Relaxed surfaces of CsSn5Ni25Te10 (P4/m)

Miller indices refer to the conventional cell with roughly a = 8.4 Å, c = 12.1 Å. A slab's termination, or an adsorbate's site, needn't be the most stable one. Unless it was free, the lattice is the bulk crystal's, which may come from another functional.

A (001) slab (2 Cs, 50 Ni, 10 Sn and 20 Te atoms, net moment 3.1 μB), relaxed in r2SCAN+rVV10:
82
Lattice="8.3709 0 0 0 16.7419 0 0 0 28.3823" pbc="T T F"
Cs 0 0 8.256
Te 2.546 0.869 10.764
Te 7.515 2.579 10.771
Te 4.176 4.236 10.779
Te 0.836 5.898 10.792
Te 5.858 7.544 10.802
Te 2.513 9.198 10.802
Te 7.535 10.844 10.792
Te 4.195 12.506 10.779
Te 0.856 14.162 10.771
Te 5.825 15.873 10.764
Ni 4.185 0 12.391
Ni 6.698 0.842 12.356
Ni 0.833 1.689 12.368
Ni 3.351 2.544 12.394
Ni 5.848 3.382 12.405
Ni 0.002 4.219 12.414
Ni 2.507 5.051 12.419
Ni 5.02 5.881 12.432
Ni 7.535 6.715 12.435
Ni 1.672 7.544 12.446
Ni 4.185 8.371 12.441
Ni 6.699 9.198 12.446
Ni 0.836 10.027 12.435
Ni 3.351 10.861 12.432
Ni 5.864 11.691 12.419
Ni 8.369 12.523 12.414
Ni 2.523 13.36 12.405
Ni 5.02 14.198 12.394
Ni 7.538 15.053 12.368
Ni 1.673 15.9 12.356
Sn 0 0 14.138
Ni 2.51 0.838 14.154
Sn 5.028 1.673 14.156
Ni 7.534 2.51 14.165
Sn 1.672 3.344 14.175
Ni 4.185 4.185 14.191
Sn 6.699 5.026 14.207
Ni 0.837 5.861 14.217
Sn 3.343 6.698 14.227
Ni 5.861 7.533 14.228
Sn 0 8.371 14.245
Ni 2.51 9.209 14.228
Sn 5.028 10.044 14.227
Ni 7.534 10.881 14.217
Sn 1.672 11.715 14.207
Ni 4.185 12.556 14.191
Sn 6.699 13.397 14.175
Ni 0.837 14.232 14.165
Sn 3.343 15.069 14.156
Ni 5.861 15.904 14.154
Ni 4.185 0 15.941
Ni 6.699 0.827 15.936
Ni 0.836 1.656 15.947
Ni 3.351 2.49 15.95
Ni 5.02 14.252 15.95
Ni 7.535 15.086 15.947
Ni 1.672 15.915 15.936
Ni 5.864 3.32 15.963
Ni 8.369 4.152 15.969
Ni 2.523 4.989 15.978
Ni 5.02 5.827 15.988
Ni 7.538 6.682 16.014
Ni 1.673 7.529 16.026
Ni 4.185 8.371 15.991
Ni 6.698 9.213 16.026
Ni 0.833 10.06 16.014
Ni 3.351 10.915 15.988
Ni 5.848 11.752 15.978
Ni 0.002 12.589 15.969
Ni 2.507 13.422 15.963
Te 2.513 0.827 17.58
Te 7.535 2.473 17.59
Te 4.195 4.135 17.603
Te 0.856 5.792 17.611
Te 5.825 7.502 17.619
Te 2.546 9.24 17.619
Te 7.515 10.95 17.611
Te 4.176 12.607 17.603
Te 0.836 14.269 17.59
Te 5.858 15.915 17.58
Cs 0 8.371 20.126

A (001) slab (1 Cs, 25 Ni, 5 Sn and 10 Te atoms, net moment 1.5 μB), relaxed in r2SCAN+rVV10 with the first 25 atoms held:
41
Lattice="8.3709 0 0 0 8.3709 0 0 0 25.8022" pbc="T T F"
Sn 0 0 11.611
Ni 2.508 0.837 11.611
Sn 5.032 1.672 11.611
Ni 7.534 2.508 11.611
Sn 1.672 3.339 11.611
Ni 4.185 4.185 11.611
Sn 6.699 5.032 11.611
Ni 0.837 5.863 11.611
Sn 3.339 6.699 11.611
Ni 5.863 7.534 11.611
Ni 4.185 0 13.379
Ni 6.701 0.833 13.409
Ni 0.833 1.67 13.409
Ni 3.355 2.521 13.387
Ni 5.85 3.355 13.387
Ni 0 4.185 13.379
Ni 2.521 5.016 13.387
Ni 5.016 5.85 13.387
Ni 7.538 6.701 13.409
Ni 1.67 7.538 13.409
Te 2.547 0.856 15.017
Te 7.515 2.547 15.017
Te 4.185 4.185 15.032
Te 0.856 5.824 15.017
Te 5.824 7.515 15.017
Te 2.514 0.837 8.197
Te 7.534 2.514 8.197
Te 4.185 4.185 8.201
Te 0.837 5.857 8.197
Te 5.857 7.534 8.197
Ni 4.185 0 9.829
Ni 6.698 0.837 9.824
Ni 0.837 1.673 9.824
Ni 3.351 2.509 9.83
Ni 5.862 3.351 9.83
Ni 0 4.185 9.829
Ni 2.509 5.019 9.83
Ni 5.019 5.862 9.83
Ni 7.534 6.698 9.824
Ni 1.673 7.534 9.824
Cs 0 0 17.462

A (101) slab (3 Cs, 75 Ni, 15 Sn and 30 Te atoms, net moment 2.1 μB), relaxed in r2SCAN+rVV10 with the first 34 atoms held:
123
Lattice="8.3709 0 0 0 14.6331 0 0 0 37.6689" pbc="T T F"
Ni 5.863 4.577 16.088
Ni 4.185 6.506 16.413
Ni 5.016 2.157 16.453
Te 2.547 8.339 16.648
Sn 3.339 4.099 16.773
Te 4.185 14.489 16.877
Ni 2.521 1.679 17.137
Ni 1.67 6.054 17.113
Ni 0.837 3.621 17.458
Ni 0 1.211 17.823
Ni 7.538 5.575 17.8
Sn 6.699 3.146 18.14
Te 5.824 7.36 18.052
Te 7.515 13.563 18.23
Ni 5.85 0.73 18.499
Ni 5.016 5.071 18.485
Ni 4.185 2.661 18.834
Cs 0 9.978 18.834
Ni 3.355 0.252 19.184
Ni 2.521 4.593 19.17
Te 0.856 6.393 19.439
Sn 1.672 2.177 19.529
Te 2.547 12.596 19.617
Ni 0 4.112 19.846
Ni 0.833 14.381 19.869
Ni 7.534 1.702 20.21
Ni 5.85 3.643 20.532
Ni 6.701 13.902 20.556
Te 4.185 5.467 20.791
Sn 5.032 1.224 20.896
Te 5.824 11.617 21.021
Ni 3.355 3.166 21.216
Ni 4.185 13.45 21.256
Ni 2.508 0.746 21.581
Sn 7.958 9.908 8.439
Ni 1.385 8.212 8.526
Te 0.713 5.878 8.551
Ni 7.311 7.536 9.039
Ni 5.768 9.465 9.432
Te 2.427 12.807 9.424
Ni 4.988 7.156 9.702
Sn 3.325 9.088 9.81
Te 4.163 4.858 9.907
Ni 1.364 10.652 9.996
Ni 2.467 6.624 10.235
Te 5.567 11.864 10.284
Ni 0.764 8.43 10.767
Ni 8.35 6.006 10.953
Ni 7.434 10.351 11.061
Ni 3.301 11.498 11.323
Te 7.496 3.736 11.357
Sn 6.689 7.938 11.41
Cs 8.16 0.026 11.48
Ni 5.822 5.526 11.628
Ni 5.01 9.798 11.724
Ni 4.136 7.455 12.024
Ni 3.338 5.045 12.273
Ni 2.515 9.337 12.337
Te 0.906 11.231 12.41
Te 2.53 2.753 12.735
Sn 1.653 6.952 12.685
Ni 0.822 4.533 12.999
Ni 0.032 8.954 13.071
Ni 7.529 6.493 13.383
Ni 6.694 4.055 13.689
Ni 5.829 8.453 13.764
Te 4.156 10.34 13.918
Sn 5.018 6.011 14.024
Te 5.839 1.764 14.15
Ni 4.185 3.596 14.378
Ni 3.355 7.976 14.371
Ni 2.508 5.532 14.712
Ni 1.676 3.105 15.053
Ni 0.829 7.479 15.09
Te 7.527 9.329 15.319
Sn 0 5.049 15.403
Te 0.851 0.809 15.514
Ni 7.536 2.624 15.75
Ni 6.701 7.007 15.759
Ni 0.83 2.694 21.918
Ni 1.671 12.956 21.905
Te 7.523 4.516 22.155
Sn 0.001 0.274 22.272
Te 0.88 10.628 22.345
Ni 6.694 2.221 22.606
Ni 7.558 12.471 22.566
Ni 5.86 14.426 22.948
Ni 4.179 1.743 23.291
Ni 5.045 11.973 23.297
Te 2.503 3.559 23.526
Sn 3.352 13.948 23.637
Te 4.249 9.634 23.728
Ni 2.595 11.481 23.88
Ni 1.667 1.266 24.001
Ni 0.852 13.464 24.293
Ni 8.364 11.045 24.579
Ni 7.533 0.789 24.671
Te 5.854 2.599 24.914
Sn 6.722 13.014 24.966
Te 7.63 8.749 25.16
Ni 5.896 10.567 25.339
Ni 5.01 0.312 25.364
Ni 4.244 12.5 25.628
Ni 3.515 10.002 26.032
Ni 2.519 14.439 26.029
Sn 1.758 11.943 26.194
Te 0.811 1.573 26.342
Ni 0.046 13.9 26.759
Ni 0.782 9.723 26.887
Ni 7.575 11.577 26.887
Cs 7.811 5.55 27.212
Te 2.541 8.041 27.333
Ni 6.822 9.338 27.394
Ni 5.907 13.512 27.351
Te 4.167 0.573 27.738
Sn 5.085 11.214 27.854
Ni 3.27 12.91 27.964
Ni 2.714 10.467 28.241
Ni 4.652 8.815 28.309
Ni 1.028 12.053 28.519
Ni 7.289 11.016 29.162
Te 7.598 13.532 29.194
Te 6.665 8.678 29.748

A (120) slab (3 Cs, 75 Ni, 15 Sn and 30 Te atoms, net moment 2.4 μB), relaxed in r2SCAN+rVV10 with the first 41 atoms held:
123
Lattice="12.0023 0 0 0 18.718 0 0 0 25.7835" pbc="T T F"
Te 3.406 1.848 11.934
Te 8.596 1.848 11.934
Te 3.406 5.648 11.943
Te 8.596 5.648 11.943
Ni 1.768 0 11.966
Ni 10.234 0 11.966
Ni 0 1.875 11.968
Ni 1.798 3.746 11.972
Ni 10.204 3.746 11.972
Ni 0 5.614 11.969
Ni 1.776 7.499 11.965
Ni 10.226 7.499 11.965
Ni 0 9.359 11.966
Te 3.421 9.359 11.966
Te 8.581 9.359 11.966
Ni 1.776 11.219 11.968
Ni 10.226 11.219 11.968
Ni 0 13.104 11.963
Te 3.406 13.07 11.99
Te 8.596 13.07 11.99
Ni 1.798 14.972 11.961
Ni 10.204 14.972 11.961
Ni 0 16.843 11.965
Te 3.406 16.87 11.999
Te 8.596 16.87 11.999
Sn 0 0.01 13.841
Ni 1.798 1.877 13.836
Ni 10.204 1.877 13.836
Sn 0 3.744 13.838
Cs 6.001 3.744 13.838
Ni 1.798 5.61 13.84
Ni 10.204 5.61 13.84
Sn 0 7.478 13.835
Ni 1.776 9.357 13.826
Ni 10.226 9.357 13.826
Sn 0 11.228 13.848
Ni 1.768 13.103 13.838
Ni 10.234 13.103 13.838
Sn 0 14.977 13.828
Ni 1.776 16.848 13.85
Ni 10.226 16.848 13.85
Te 2.599 1.718 7.681
Te 9.404 1.718 7.681
Te 2.611 9.507 7.711
Te 9.391 9.507 7.711
Te 2.722 5.613 7.788
Te 9.28 5.613 7.788
Te 3.158 13.033 7.922
Te 8.845 13.033 7.922
Te 3.173 16.915 7.94
Te 8.829 16.915 7.94
Ni 1.284 7.535 8.037
Ni 10.719 7.535 8.037
Ni 1.275 11.522 8.012
Ni 10.728 11.522 8.012
Ni 1.28 18.415 8.01
Ni 10.722 18.415 8.01
Ni 1.287 3.691 8.058
Ni 10.716 3.691 8.058
Ni 0 1.71 8.256
Ni 0 9.513 8.27
Ni 0 13.47 8.313
Ni 0 16.477 8.318
Ni 0 5.612 8.353
Ni 1.884 14.976 8.437
Ni 10.118 14.976 8.437
Cs 6.001 14.962 9.702
Ni 1.796 1.858 10.054
Ni 10.206 1.858 10.054
Ni 1.775 5.616 10.089
Ni 10.228 5.616 10.089
Ni 1.805 9.377 10.079
Ni 10.197 9.377 10.079
Sn 0 11.271 10.144
Ni 1.831 13.108 10.082
Ni 10.171 13.108 10.082
Ni 1.832 16.835 10.089
Ni 10.17 16.835 10.089
Sn 0 18.676 10.138
Sn 0 3.71 10.184
Sn 0 7.524 10.165
Sn 0 14.972 10.242
Ni 0 1.869 15.576
Ni 0 5.614 15.573
Ni 0 9.37 15.583
Ni 0 13.101 15.588
Ni 0 16.84 15.591
Ni 1.705 3.737 15.782
Ni 10.297 3.737 15.782
Ni 1.688 7.498 15.78
Ni 10.314 7.498 15.78
Te 3.34 9.344 15.811
Te 8.663 9.344 15.811
Ni 1.725 11.239 15.767
Ni 10.277 11.239 15.767
Te 3.356 13.126 15.798
Te 8.646 13.126 15.798
Ni 1.711 14.977 15.761
Ni 10.291 14.977 15.761
Te 3.348 16.843 15.818
Te 8.654 16.843 15.818
Ni 1.703 18.704 15.774
Ni 10.299 18.704 15.774
Te 3.323 1.853 15.869
Te 8.679 1.853 15.869
Te 3.316 5.629 15.873
Te 8.686 5.629 15.873
Ni 1.447 1.851 17.439
Ni 10.556 1.851 17.439
Ni 1.437 5.629 17.44
Ni 10.565 5.629 17.44
Ni 1.483 9.386 17.424
Ni 10.519 9.386 17.424
Ni 1.503 13.106 17.415
Ni 10.5 13.106 17.415
Ni 1.495 16.824 17.426
Ni 10.507 16.824 17.426
Cs 6.001 11.225 17.829
Sn 0 3.738 17.892
Sn 0 7.526 17.907
Sn 0 11.253 17.88
Sn 0 14.961 17.871
Sn 0 18.678 17.887

A (110) slab (3 Cs, 75 Ni, 15 Sn and 30 Te atoms, net moment 5.1 μB), relaxed in r2SCAN+rVV10 with the first 31 atoms held:
123
Lattice="11.8383 0 0 0 12.0023 0 0 0 34.721" pbc="T T F"
Ni 5.329 1.776 15.305
Ni 11.246 1.798 15.299
Ni 5.329 10.226 15.305
Ni 11.246 10.204 15.299
Sn 3.543 0 15.89
Ni 9.473 0 15.887
Te 9.432 3.406 15.873
Te 9.432 8.596 15.873
Ni 1.77 1.798 16.476
Ni 7.683 1.776 16.479
Ni 1.77 10.204 16.476
Ni 7.683 10.226 16.479
Sn 0 0 17.069
Ni 5.919 0 17.069
Te 5.919 3.421 17.069
Cs 0 6.001 17.069
Te 5.919 8.581 17.069
Ni 4.155 1.776 17.659
Ni 10.068 1.798 17.661
Ni 4.155 10.226 17.659
Ni 10.068 10.204 17.661
Sn 8.295 0 18.247
Ni 2.365 0 18.25
Te 2.406 3.406 18.265
Te 2.406 8.596 18.265
Ni 0.592 1.798 18.839
Ni 6.509 1.776 18.833
Ni 0.592 10.204 18.839
Ni 6.509 10.226 18.833
Sn 4.741 0 19.445
Ni 10.657 0 19.434
Te 7.361 2.089 8.076
Te 7.452 9.261 8.363
Te 3.175 10.004 8.743
Ni 7.455 11.727 8.843
Ni 5.394 0.953 8.89
Ni 0.017 10.849 9.321
Ni 9.743 9.583 9.445
Ni 11.713 1.362 9.514
Te 3.706 2.6 9.458
Ni 5.473 10.347 9.468
Sn 9.671 0.052 9.875
Ni 3.57 0.012 10.108
Cs 5.682 6.147 10.386
Ni 7.824 1.683 10.481
Ni 1.85 1.685 10.716
Ni 1.842 10.207 10.749
Ni 7.741 10.188 10.732
Te 11.75 8.695 10.789
Te 0.078 3.357 10.989
Sn 5.986 0.078 11.188
Ni 0.086 11.97 11.361
Ni 10.145 1.777 11.724
Ni 4.214 10.225 11.696
Ni 4.166 1.803 11.803
Ni 10.031 10.207 11.823
Te 8.325 3.392 12.181
Ni 8.345 0.01 12.352
Te 8.298 8.515 12.435
Sn 2.426 11.975 12.438
Ni 6.554 1.821 12.943
Ni 0.558 10.145 12.912
Ni 6.53 10.217 12.947
Ni 0.614 1.812 12.952
Te 4.77 3.456 13.509
Te 4.737 8.585 13.454
Sn 10.666 0.013 13.556
Ni 4.776 12 13.556
Ni 2.996 1.813 14.145
Ni 8.887 1.819 14.075
Ni 2.977 10.179 14.123
Ni 8.883 10.226 14.135
Sn 7.123 0.015 14.695
Te 1.208 3.429 14.679
Te 1.19 8.564 14.667
Ni 1.188 11.991 14.718
Te 10.649 3.422 19.477
Te 10.643 8.578 19.469
Ni 2.968 1.792 20.02
Ni 8.864 1.808 20.017
Ni 2.964 10.209 20.027
Ni 8.866 10.205 20.021
Ni 7.103 0 20.599
Te 7.104 3.464 20.569
Te 7.101 8.554 20.591
Sn 1.161 11.989 20.577
Ni 5.333 1.836 21.154
Ni 5.328 10.175 21.181
Ni 11.226 10.184 21.235
Ni 11.22 1.844 21.264
Ni 3.55 0.004 21.74
Sn 9.435 0.01 21.764
Te 3.514 3.455 21.818
Te 3.527 8.58 21.813
Ni 1.737 1.738 22.282
Ni 7.672 1.86 22.371
Ni 7.683 10.164 22.388
Ni 1.788 10.269 22.392
Ni 11.745 0.012 22.83
Sn 5.913 11.995 22.907
Te 0.055 3.391 23.243
Te 0.018 8.689 23.16
Ni 4.246 1.769 23.435
Ni 4.127 10.248 23.515
Ni 10.022 1.726 23.627
Ni 10.013 10.296 23.641
Ni 8.193 0.024 23.991
Cs 5.361 6.045 24.123
Sn 2.466 0.069 24.195
Ni 2.351 2.94 24.314
Te 8.263 3.35 24.353
Te 8.259 8.678 24.375
Ni 0.496 1.422 24.622
Ni 0.532 10.608 24.578
Ni 6.41 1.794 24.716
Ni 6.416 10.264 24.725
Ni 4.699 0.056 25.3
Sn 10.646 11.997 25.619
Ni 8.678 1.434 25.819
Ni 8.659 10.607 25.826
Te 4.235 2.506 25.88
Te 4.321 9.637 25.907
Sn 6.804 0.038 26.619

A (100) slab (2 Cs, 50 Ni, 10 Sn and 20 Te atoms, net moment 4.9 μB), relaxed in r2SCAN+rVV10 with the first 33 atoms held:
82
Lattice="8.3709 0 0 0 12.0023 0 0 0 32.3303" pbc="T T F"
Sn 0 0 13.222
Ni 4.185 1.768 13.222
Cs 0 6.001 13.222
Ni 4.185 10.234 13.222
Ni 5.863 0 14.06
Ni 1.67 1.798 14.055
Te 5.824 3.406 14.078
Te 5.824 8.596 14.078
Ni 1.67 10.204 14.055
Sn 3.339 0 14.895
Ni 7.538 1.798 14.893
Ni 7.538 10.204 14.893
Ni 0.837 0 15.73
Ni 5.016 1.776 15.743
Ni 5.016 10.226 15.743
Te 0.856 3.406 15.769
Te 0.856 8.596 15.769
Sn 6.699 0 16.561
Ni 2.521 1.776 16.578
Ni 2.521 10.226 16.578
Ni 4.185 0 17.408
Ni 0 1.768 17.408
Te 4.185 3.421 17.408
Te 4.185 8.581 17.408
Ni 0 10.234 17.408
Ni 5.85 1.776 18.238
Ni 5.85 10.226 18.238
Sn 1.672 0 18.255
Te 7.515 3.406 19.046
Te 7.515 8.596 19.046
Ni 7.534 0 19.085
Ni 3.355 1.776 19.072
Ni 3.355 10.226 19.072
Sn 6.358 0 7.754
Ni 1.927 1.138 7.883
Ni 1.927 10.864 7.883
Te 3.88 2.554 8.397
Te 3.88 9.449 8.397
Ni 4.031 0 8.898
Ni 8.173 1.297 8.926
Ni 8.173 10.705 8.926
Ni 5.771 1.592 9.751
Ni 5.771 10.41 9.751
Sn 1.639 0 10.071
Te 7.509 3.205 10.345
Te 7.509 8.797 10.345
Ni 3.361 1.765 10.704
Ni 3.361 10.237 10.704
Ni 7.447 0 10.834
Sn 4.995 0 11.556
Ni 0.781 1.826 11.601
Ni 0.781 10.176 11.601
Te 2.546 3.402 12.323
Te 2.546 8.6 12.323
Ni 2.509 0 12.445
Ni 6.678 1.829 12.363
Ni 6.678 10.173 12.363
Sn 5.019 0 19.895
Ni 0.852 1.817 19.901
Ni 0.852 10.185 19.901
Ni 6.685 1.836 20.727
Ni 6.685 10.167 20.727
Ni 2.551 0 20.758
Te 2.552 3.403 20.787
Te 2.552 8.599 20.787
Sn 0.064 0 21.52
Ni 4.189 1.734 21.645
Ni 4.189 10.269 21.645
Ni 5.995 0 22.2
Ni 1.698 1.79 22.432
Ni 1.698 10.212 22.432
Te 5.8 3.352 22.616
Te 5.8 8.65 22.616
Cs 0.365 6.001 22.744
Ni 7.575 1.77 23.107
Ni 7.575 10.232 23.107
Sn 3.281 0 23.426
Ni 5.333 1.305 23.947
Ni 5.333 10.697 23.947
Ni 0.839 0 23.999
Te 0.891 2.34 24.748
Te 0.891 9.662 24.748
